Relaxed crystal structures

KScTeSe (R3m), relaxed in r2SCAN+rVV10:
{"group": "R3m", "cell": {"a": 4.123, "c": 23.421}, "sites": [["K", "3a", 0, 0, 0], ["Sc", "3a", 0, 0, 0.5118], ["Se", "3a", 0, 0, 0.2384], ["Te", "3a", 0, 0, 0.7724]]}

RbScTeS (R-3m), relaxed in r2SCAN+rVV10:
{"group": "R-3m", "cell": {"a": 4.059, "c": 48.042}, "sites": [["Sc", "3a", 0, 0, 0], ["Sc", "3b", 0, 0, 0.5], ["Te", "6c", 0, 0, 0.3688], ["Rb", "6c", 0, 0, 0.7575], ["S", "6c", 0, 0, 0.1394]]}

Cs3Sc3Te2Se4 (P-3m1), relaxed in r2SCAN+rVV10:
{"group": "P-3m1", "cell": {"a": 4.116, "c": 25.301}, "sites": [["Sc", "1a", 0, 0, 0], ["Te", "2d", "1/3", "2/3", 0.0664], ["Cs", "2d", "2/3", "1/3", 0.1791], ["Se", "2c", 0, 0, 0.283], ["Sc", "2d", "1/3", "2/3", 0.3395], ["Se", "2d", "2/3", "1/3", 0.396], ["Cs", "1b", 0, 0, 0.5]]}

Rb3Sc3Te2Se4 (P-3m1), relaxed in r2SCAN+rVV10:
{"group": "P-3m1", "cell": {"a": 4.101, "c": 24.122}, "sites": [["Sc", "1a", 0, 0, 0], ["Te", "2d", "1/3", "2/3", 0.0699], ["Rb", "2d", "2/3", "1/3", 0.1798], ["Se", "2c", 0, 0, 0.2804], ["Sc", "2d", "1/3", "2/3", 0.3399], ["Se", "2d", "2/3", "1/3", 0.3994], ["Rb", "1b", 0, 0, 0.5]]}

CsScTeSe (P-3m1), relaxed in r2SCAN+rVV10:
{"group": "P-3m1", "cell": {"a": 4.164, "c": 17.034}, "sites": [["Sc", "1a", 0, 0, 0], ["Sc", "1b", 0, 0, 0.5], ["Te", "2d", "1/3", "2/3", 0.0976], ["Cs", "2d", "2/3", "1/3", 0.2638], ["Se", "2d", "1/3", "2/3", 0.4171]]}

CsScTeSe (P-3m1), relaxed in r2SCANh:
{"group": "P-3m1", "cell": {"a": 4.186, "c": 17.1}, "sites": [["Sc", "1a", 0, 0, 0], ["Sc", "1b", 0, 0, 0.5], ["Te", "2d", "1/3", "2/3", 0.0968], ["Cs", "2d", "2/3", "1/3", 0.2634], ["Se", "2d", "1/3", "2/3", 0.4177]]}

Cs2Sc2Te3S (P3m1), relaxed in r2SCAN+rVV10:
{"group": "P3m1", "cell": {"a": 4.189, "c": 17.207}, "sites": [["Sc", "1a", 0, 0, 0], ["Te", "1b", "1/3", "2/3", 0.0961], ["Cs", "1c", "2/3", "1/3", 0.2598], ["Te", "1b", "1/3", "2/3", 0.4241], ["Sc", "1a", 0, 0, 0.522], ["S", "1c", "2/3", "1/3", 0.5936], ["Cs", "1b", "1/3", "2/3", 0.7398], ["Te", "1c", "2/3", "1/3", 0.904]]}

CsScTeSe (P63mc), relaxed in r2SCAN+rVV10:
{"group": "P6_3mc", "cell": {"a": 4.163, "c": 17.042}, "sites": [["Sc", "2a", 0, 0, 0], ["Te", "2b", "1/3", "2/3", 0.0988], ["Cs", "2b", "1/3", "2/3", 0.7655], ["Se", "2b", "1/3", "2/3", 0.4184]]}

CsScTeSe (C2/c), relaxed in r2SCAN+rVV10:
{"group": "C2/c", "cell": {"a": 12.028, "b": 12.028, "c": 17.626, "beta": 99.87}, "sites": [["Cs", "8f", 0.4665, 0.1873, 0.1205], ["Cs", "8f", 0.217, 0.0608, 0.6157], ["Sc", "8f", 0.3975, 0.1894, 0.8322], ["Sc", "8f", 0.1434, 0.0649, 0.333], ["Se", "4e", 0, 0.9389, 0.25], ["Se", "4e", 0, 0.4372, 0.25], ["Te", "8f", 0.2044, 0.437, 0.0677], ["Se", "8f", 0.2494, 0.1881, 0.2508], ["Te", "8f", 0.4542, 0.3122, 0.5631]]}

CsScTeSe (P21/m), relaxed in r2SCAN+rVV10:
{"group": "P2_1/m", "cell": {"a": 7.232, "b": 4.17, "c": 8.858, "beta": 106.07}, "sites": [["Sc", "2e", 0.2678, 0.75, 0.0002], ["Te", "2e", 0.9838, 0.75, 0.1896], ["Se", "2e", 0.4715, 0.25, 0.1695], ["Cs", "2e", 0.724, 0.75, 0.4873]]}
